Relaxed surfaces of ZnHg2Se3 (Imm2)

Miller indices refer to the conventional cell with roughly a = 4.2 Å, b = 12.7 Å, c = 6.0 Å. A slab's termination, or an adsorbate's site, needn't be the most stable one. Unless it was free, the lattice is the bulk crystal's, which may come from another functional.

A (010) slab (4 Hg, 6 Se and 2 Zn atoms), relaxed in r2SCAN+rVV10:
12
Lattice="4.1938 0 0 0 6.0135 0 0 0 24.5759" pbc="T T F"
Se 2.097 4.372 6.921
Hg 0 5.697 7.677
Zn 2.097 3.086 8.96
Se 0 1.779 9.207
Se 2.097 4.505 11.016
Hg 0 0.11 11.351
Hg 2.097 3.116 13.225
Se 0 1.498 13.56
Se 2.097 4.786 15.369
Zn 0 0.079 15.616
Hg 2.097 2.691 16.899
Se 0 1.365 17.655

A (100) slab (10 Hg, 15 Se and 5 Zn atoms), relaxed in r2SCAN+rVV10:
30
Lattice="6.0135 0 0 0 12.6474 0 0 0 22.5275" pbc="T T F"
Se 1.4 1.944 6.797
Se 1.4 10.703 6.797
Se 1.7 6.324 7.026
Zn 0.299 0 7.629
Hg 0.344 4.189 7.571
Hg 0.344 8.458 7.571
Hg 2.854 2.064 8.984
Hg 2.854 10.583 8.984
Zn 2.888 6.324 9.144
Se 4.566 0 9.242
Se 4.297 4.306 9.171
Se 4.297 8.341 9.171
Zn 5.947 0 11.264
Se 1.39 1.971 11.264
Hg 5.956 4.196 11.264
Se 1.589 6.324 11.264
Hg 5.956 8.451 11.264
Se 1.39 10.676 11.264
Se 4.566 0 13.285
Se 4.297 4.306 13.357
Zn 2.888 6.324 13.383
Se 4.297 8.341 13.357
Hg 2.854 2.064 13.543
Hg 2.854 10.583 13.543
Zn 0.299 0 14.899
Hg 0.344 4.189 14.957
Hg 0.344 8.458 14.957
Se 1.7 6.324 15.502
Se 1.4 1.944 15.731
Se 1.4 10.703 15.731

A (130) slab (20 Hg, 30 Se and 10 Zn atoms), relaxed in r2SCAN+rVV10:
60
Lattice="6.0135 0 0 0 17.8395 0 0 0 29.0791" pbc="T T F"
Se 4.276 13.21 8.344
Hg 5.965 14.986 8.262
Se 1.554 4.562 8.371
Hg 5.997 8.894 8.356
Zn 0.055 2.875 8.497
Se 4.161 7.288 8.541
Se 4.52 1.231 8.622
Se 1.834 10.477 8.6
Se 1.628 16.752 8.554
Hg 3.021 2.991 10.01
Hg 5.997 11.92 9.985
Hg 3.013 14.953 10.015
Hg 5.976 5.942 10.07
Zn 2.998 8.847 10.084
Zn 0.044 17.835 10.139
Se 1.389 1.492 11.521
Se 4.438 10.297 11.455
Se 1.652 7.404 11.577
Se 1.417 13.503 11.594
Se 4.72 16.328 11.572
Se 4.418 4.522 11.682
Hg 3.068 0.033 12.951
Zn 2.992 5.958 13.047
Hg 0.042 8.917 13.05
Hg 3.013 11.908 12.995
Zn 0.016 14.866 13.061
Hg 0.016 3.036 13.212
Se 1.411 16.336 14.409
Se 4.423 7.354 14.456
Se 4.707 13.36 14.486
Se 1.7 4.526 14.593
Se 1.416 10.532 14.623
Se 4.418 1.55 14.67
Hg 3.022 14.85 15.867
Zn 3.023 3.02 16.019
Hg 3.049 8.969 16.03
Zn 5.999 11.928 16.032
Hg 0.061 0.014 16.128
Hg 0.006 5.978 16.084
Se 1.411 13.364 17.397
Se 1.713 1.559 17.507
Se 4.424 4.383 17.485
Se 4.659 10.482 17.502
Se 1.431 7.589 17.624
Se 4.396 16.394 17.558
Zn 3.051 0.051 18.94
Zn 6.005 9.039 18.995
Hg 2.97 11.944 19.009
Hg 0.006 2.934 19.065
Hg 2.99 5.967 19.094
Hg 0.014 14.895 19.069
Se 4.635 1.134 20.525
Se 4.84 7.409 20.479
Se 1.154 10.598 20.539
Se 1.513 16.656 20.457
Zn 3.062 15.012 20.582
Se 1.27 4.676 20.735
Hg 2.991 8.993 20.723
Se 4.561 13.324 20.708
Hg 2.959 2.9 20.817

A (132) slab (10 Hg, 15 Se and 5 Zn atoms), relaxed in r2SCAN+rVV10 with the first 6 atoms held:
30
Lattice="7.3094 0 0 0.0675 10.3203 0 0 0 22.8627" pbc="T T F"
Se 2.423 6.083 11.298
Zn 0 0 11.429
Hg 2.407 3.431 11.415
Se 5.076 9.521 11.411
Hg 4.956 6.87 11.467
Se 7.247 2.469 11.564
Se 4.88 9.522 6.854
Se 0.16 2.696 6.966
Se 2.267 6.057 7.203
Hg 7.048 0.228 7.674
Hg 4.583 7.087 7.72
Zn 2.145 3.742 7.787
Hg 3.787 10.249 9.136
Se 3.683 2.617 9.212
Hg 6.267 3.363 9.208
Se 6.318 6.034 9.347
Zn 1.29 6.911 9.258
Se 1.274 9.373 9.488
Se 1.247 9.505 13.407
Se 3.83 2.559 13.508
Zn 6.136 3.38 13.618
Se 6.153 5.851 13.613
Hg 1.369 6.857 13.65
Hg 3.801 10.202 13.697
Hg 2.135 3.683 15.13
Zn 4.66 6.961 15.094
Hg 6.869 0.234 15.182
Se 7.121 2.738 15.751
Se 2.565 6.139 15.875
Se 4.844 9.208 15.897

A (001) slab (20 Hg, 30 Se and 10 Zn atoms), relaxed in r2SCAN+rVV10 with the first 30 atoms held:
60
Lattice="8.3875 0 0 4.1938 12.6474 0 0 0 29.1908" pbc="T T F"
Se 2.097 4.328 11.474
Se 6.291 4.328 11.474
Se 6.291 8.32 11.474
Se 10.484 8.32 11.474
Se 2.097 0 11.772
Se 6.291 0 11.772
Zn 0 0 13.084
Zn 4.194 0 13.084
Hg 4.194 4.268 13.1
Hg 8.388 4.268 13.1
Hg 4.194 8.38 13.1
Hg 8.388 8.38 13.1
Se 4.194 1.996 14.481
Se 8.388 1.996 14.481
Se 4.194 10.651 14.481
Se 8.388 10.651 14.481
Se 4.194 6.324 14.779
Se 8.388 6.324 14.779
Hg 2.097 2.056 16.107
Hg 6.291 2.056 16.107
Zn 2.097 6.324 16.09
Zn 6.291 6.324 16.09
Hg 6.291 10.591 16.107
Hg 10.484 10.591 16.107
Se 2.097 4.328 17.487
Se 6.291 4.328 17.487
Se 6.291 8.32 17.487
Se 10.484 8.32 17.487
Se 2.097 0 17.786
Se 6.291 0 17.786
Zn 0 0 8.318
Hg 4.193 4.174 8.329
Hg 8.388 8.473 8.329
Se 4.193 1.724 8.38
Se 8.387 2.253 8.384
Se 4.194 10.394 8.384
Se 8.388 10.924 8.38
Se 8.388 6.051 8.675
Se 4.194 6.597 8.675
Zn 2.097 6.324 10.046
Zn 6.291 6.324 10.046
Hg 2.098 2.046 10.065
Hg 6.288 2.046 10.065
Hg 6.293 10.601 10.065
Hg 10.483 10.601 10.065
Zn 0 0 19.127
Zn 4.194 0 19.127
Hg 4.197 4.235 19.128
Hg 8.384 4.235 19.128
Hg 4.197 8.413 19.128
Hg 8.384 8.413 19.128
Se 4.53 1.979 20.607
Se 8.051 1.979 20.607
Se 4.53 10.668 20.607
Se 8.052 10.668 20.607
Hg 2.097 1.996 20.835
Se 4.03 6.324 20.832
Zn 6.291 6.324 20.844
Se 8.551 6.324 20.832
Hg 10.485 10.651 20.835
